Relaxed structures: P42/mnm TaO2(100) on F-43m BeTe(110)

8 cells of TaO2(100) on 5 of BeTe(110), with [001] along [001]; the film is strained by +0.8% and −1.1% in the plane and +0.1% along its normal. The learned potential PET-MAD placed the film on the substrate, for up to three pairs of terminations. DFT then relaxed up to 6 Å on each side of the interface, with the rest of the substrate held and the rest of the film rigid, and the same atoms of each slab alone.

The interface (50 Be, 80 O, 40 Ta and 50 Te atoms), relaxed in r2SCAN+rVV10:
220
Lattice="0 5.6448 0 -19.9575 0 0 0 0 46.08" pbc="T T F"
Te -19.952 1.301 7.12
Te -15.961 1.301 7.12
Te -11.969 1.301 7.12
Te -7.978 1.301 7.12
Te -3.986 1.301 7.12
Be -17.957 2.413 7.761
Be -13.965 2.413 7.761
Be -9.974 2.413 7.761
Be -5.982 2.413 7.761
Be -1.99 2.413 7.761
Be -19.955 0.013 9.202
Be -15.964 0.013 9.202
Be -11.972 0.013 9.202
Be -7.981 0.013 9.202
Be -3.989 0.013 9.202
Te -17.959 4.237 9.284
Te -13.968 4.237 9.284
Te -9.976 4.237 9.284
Te -5.985 4.237 9.284
Te -1.993 4.237 9.284
Te -19.956 1.399 11.249
Te -15.964 1.399 11.249
Te -11.973 1.399 11.249
Te -7.981 1.399 11.249
Te -3.99 1.399 11.249
Be -17.96 2.812 11.275
Be -13.968 2.812 11.275
Be -9.977 2.812 11.275
Be -5.985 2.812 11.275
Be -1.994 2.812 11.275
Be -15.966 0 13.245
Be -11.975 0 13.245
Be -7.983 0 13.245
Be -3.991 0 13.245
Be 0 0 13.245
Te -17.962 4.234 13.245
Te -13.97 4.234 13.245
Te -9.979 4.234 13.245
Te -5.987 4.234 13.245
Te -1.996 4.234 13.245
Te -15.966 1.411 15.241
Te -11.975 1.411 15.241
Te -7.983 1.411 15.241
Te -3.991 1.411 15.241
Te 0 1.411 15.241
Be -17.962 2.822 15.241
Be -13.97 2.822 15.241
Be -9.979 2.822 15.241
Be -5.987 2.822 15.241
Be -1.996 2.822 15.241
Be -15.966 0 17.237
Be -11.975 0 17.237
Be -7.983 0 17.237
Be -3.991 0 17.237
Be 0 0 17.237
Te -17.962 4.234 17.237
Te -13.97 4.234 17.237
Te -9.979 4.234 17.237
Te -5.987 4.234 17.237
Te -1.996 4.234 17.237
Te -15.966 1.411 19.233
Te -11.975 1.411 19.233
Te -7.983 1.411 19.233
Te -3.991 1.411 19.233
Te 0 1.411 19.233
Be -17.962 2.822 19.233
Be -13.97 2.822 19.233
Be -9.979 2.822 19.233
Be -5.987 2.822 19.233
Be -1.996 2.822 19.233
Te -5.951 4.301 21.136
Be -7.994 5.603 21.145
Be -19.946 0.002 21.221
Be -3.937 0.047 21.232
Te -17.945 4.219 21.242
Te -10 4.23 21.216
Te -1.98 4.261 21.213
Be -11.989 0.008 21.295
Te -13.954 4.174 21.294
Be -15.942 5.617 21.26
Te -7.942 1.518 23.015
Be -5.93 2.808 22.997
Te -3.941 1.533 23.192
Te -0.033 1.451 23.174
Be -17.969 2.727 23.2
Be -10 2.779 23.177
Te -15.971 1.304 23.317
Be -13.935 2.67 23.298
Be -1.968 2.941 23.262
Te -11.916 1.314 23.396
Be -7.807 5.54 24.618
Te -5.878 4.306 24.862
Be -19.893 0.005 25.1
Te -9.634 4.264 25.098
Be -4.087 0.195 25.221
Te -18.147 4.004 25.214
Te -2.112 4.487 25.182
Be -16.005 5.325 25.215
Te -13.831 4.029 25.312
Be -11.812 5.409 25.545
O -19.766 0.407 26.6
O -15.9 0.048 26.735
O -4.584 0.413 26.697
O -11.053 2.405 26.769
O -11.523 5.517 27.082
O -6.444 2.647 27.22
O -1.323 2.601 27.188
O -16.225 2.7 27.181
Ta -0.294 4.236 27.622
Ta -5.346 4.286 27.716
Ta -10.419 3.876 27.896
Ta -15.273 4.176 27.975
Ta -5.485 1.361 28.126
Ta -15.515 1.236 28.215
Ta -10.57 1.23 28.208
Ta -0.466 1.289 28.159
O -9.115 2.582 28.742
O -14.197 2.64 28.837
O -9.267 5.407 28.818
O -14.076 5.632 28.832
O -19.22 2.696 28.895
O -4.316 2.732 28.929
O -19.213 5.352 28.963
O -4.352 5.404 29.066
O -11.744 4.069 29.348
O -6.775 4.111 29.283
O -1.761 4.081 29.323
O -16.663 4.087 29.418
O -16.859 1.204 29.515
O -6.838 1.178 29.503
O -1.905 1.173 29.453
O -11.815 1.301 29.579
Ta -17.92 2.745 30.425
Ta -7.901 2.74 30.381
Ta -2.91 2.731 30.393
Ta -2.935 5.339 30.415
Ta -7.928 5.361 30.378
Ta -12.939 2.792 30.459
Ta -17.937 5.361 30.461
Ta -12.915 5.381 30.453
O -19.038 1.243 31.427
O -14.077 1.248 31.396
O -4.049 1.249 31.449
O -9.066 1.254 31.379
O -9.149 4.008 31.386
O -14.155 4.101 31.427
O -19.066 4.018 31.497
O -4.05 3.984 31.522
O -6.557 2.643 31.827
O -16.585 2.64 31.888
O -11.63 2.621 31.921
O -1.572 2.639 31.859
O -16.587 5.481 31.909
O -11.57 5.519 31.879
O -6.622 5.469 31.898
O -1.594 5.485 31.901
Ta -15.42 1.243 32.882
Ta -10.431 1.243 32.882
Ta -5.441 1.243 32.882
Ta -0.452 1.243 32.882
Ta -15.42 4.066 32.882
Ta -10.431 4.066 32.882
Ta -5.441 4.066 32.882
Ta -0.452 4.066 32.882
O -19.316 2.654 33.955
O -14.326 2.654 33.955
O -9.337 2.654 33.955
O -4.348 2.654 33.955
O -19.316 5.477 33.955
O -14.326 5.477 33.955
O -9.337 5.477 33.955
O -4.348 5.477 33.955
O -16.778 1.236 34.362
O -11.789 1.236 34.362
O -6.8 1.236 34.362
O -1.81 1.236 34.362
O -16.778 4.058 34.362
O -11.789 4.058 34.362
O -6.8 4.058 34.362
O -1.81 4.058 34.362
Ta -17.935 2.649 35.347
Ta -12.945 2.649 35.347
Ta -7.956 2.649 35.347
Ta -2.967 2.649 35.347
Ta -17.935 5.471 35.347
Ta -12.945 5.471 35.347
Ta -7.956 5.471 35.347
Ta -2.967 5.471 35.347
O -19.082 1.238 36.415
O -14.092 1.238 36.415
O -9.103 1.238 36.415
O -4.113 1.238 36.415
O -19.082 4.061 36.415
O -14.092 4.061 36.415
O -9.103 4.061 36.415
O -4.113 4.061 36.415
O -16.73 2.655 36.998
O -11.74 2.655 36.998
O -6.751 2.655 36.998
O -1.762 2.655 36.998
O -16.73 5.478 36.998
O -11.74 5.478 36.998
O -6.751 5.478 36.998
O -1.762 5.478 36.998
Ta -15.459 1.245 37.736
Ta -10.47 1.245 37.736
Ta -5.481 1.245 37.736
Ta -0.491 1.245 37.736
Ta -15.459 4.068 37.736
Ta -10.47 4.068 37.736
Ta -5.481 4.068 37.736
Ta -0.491 4.068 37.736
O -15.079 2.656 39.011
O -10.09 2.656 39.011
O -5.1 2.656 39.011
O -0.111 2.656 39.011
O -15.079 5.478 39.011
O -10.09 5.478 39.011
O -5.1 5.478 39.011
O -0.111 5.478 39.011

The strained slab of P42/mnm TaO2(100) alone (80 O and 40 Ta atoms), relaxed in r2SCAN+rVV10:
120
Lattice="0 5.6448 0 -19.9575 0 0 0 0 25.6" pbc="T T F"
O -10.498 2.628 6.627
O -15.484 5.505 6.628
O -5.495 5.49 6.623
O -0.507 5.495 6.625
O -16.001 2.695 6.947
O -6.03 2.679 6.949
O -1.034 2.684 6.946
O -11.013 5.437 6.949
Ta -15.41 1.193 8.016
Ta -5.431 1.176 8.013
Ta -0.441 1.183 8.014
Ta -10.42 1.296 8.016
Ta -10.299 3.99 7.982
Ta -15.288 4.143 7.981
Ta -5.313 4.127 7.978
Ta -0.323 4.133 7.979
O -19.105 2.611 8.686
O -14.109 2.621 8.676
O -4.14 2.606 8.687
O -9.12 5.511 8.675
O -9.071 2.548 8.807
O -19.052 5.569 8.807
O -14.063 5.584 8.81
O -4.081 5.562 8.804
O -16.674 4.08 9.29
O -11.683 4.053 9.291
O -6.696 4.074 9.291
O -1.708 4.075 9.289
O -16.754 1.23 9.357
O -6.775 1.214 9.354
O -1.786 1.226 9.356
O -11.765 1.265 9.354
Ta -17.869 2.746 10.37
Ta -12.891 2.747 10.379
Ta -2.901 2.742 10.37
Ta -7.871 2.752 10.4
Ta -17.86 5.375 10.411
Ta -12.861 5.375 10.4
Ta -7.902 5.381 10.378
Ta -2.893 5.371 10.409
O -19.007 1.244 11.341
O -14.017 1.247 11.341
O -9.028 1.235 11.341
O -4.039 1.239 11.341
O -19.087 4.034 11.38
O -4.12 4.03 11.379
O -14.101 4.058 11.378
O -9.111 4.068 11.378
O -16.537 2.609 11.803
O -11.549 2.616 11.805
O -6.542 2.607 11.822
O -1.572 2.608 11.805
O -16.52 5.519 11.824
O -11.529 5.525 11.82
O -6.556 5.513 11.803
O -1.547 5.516 11.82
Ta -15.386 1.245 12.84
Ta -10.396 1.245 12.84
Ta -5.407 1.245 12.84
Ta -0.417 1.245 12.84
Ta -15.386 4.067 12.84
Ta -10.396 4.067 12.84
Ta -5.407 4.067 12.84
Ta -0.417 4.067 12.84
O -19.282 2.656 13.913
O -14.292 2.656 13.913
O -9.303 2.656 13.913
O -4.313 2.656 13.913
O -19.282 5.478 13.913
O -14.292 5.478 13.913
O -9.303 5.478 13.913
O -4.313 5.478 13.913
O -16.744 1.237 14.32
O -11.755 1.237 14.32
O -6.765 1.237 14.32
O -1.776 1.237 14.32
O -16.744 4.06 14.32
O -11.755 4.06 14.32
O -6.765 4.06 14.32
O -1.776 4.06 14.32
Ta -17.901 2.65 15.306
Ta -12.911 2.65 15.306
Ta -7.922 2.65 15.306
Ta -2.933 2.65 15.306
Ta -17.901 5.473 15.306
Ta -12.911 5.473 15.306
Ta -7.922 5.473 15.306
Ta -2.933 5.473 15.306
O -19.047 1.24 16.374
O -14.058 1.24 16.374
O -9.069 1.24 16.374
O -4.079 1.24 16.374
O -19.047 4.062 16.374
O -14.058 4.062 16.374
O -9.069 4.062 16.374
O -4.079 4.062 16.374
O -16.695 2.657 16.956
O -11.706 2.657 16.956
O -6.717 2.657 16.956
O -1.727 2.657 16.956
O -16.695 5.479 16.956
O -11.706 5.479 16.956
O -6.717 5.479 16.956
O -1.727 5.479 16.956
Ta -15.425 1.247 17.694
Ta -10.436 1.247 17.694
Ta -5.446 1.247 17.694
Ta -0.457 1.247 17.694
Ta -15.425 4.069 17.694
Ta -10.436 4.069 17.694
Ta -5.446 4.069 17.694
Ta -0.457 4.069 17.694
O -15.045 2.657 18.969
O -10.056 2.657 18.969
O -5.066 2.657 18.969
O -0.077 2.657 18.969
O -15.045 5.479 18.969
O -10.056 5.479 18.969
O -5.066 5.479 18.969
O -0.077 5.479 18.969
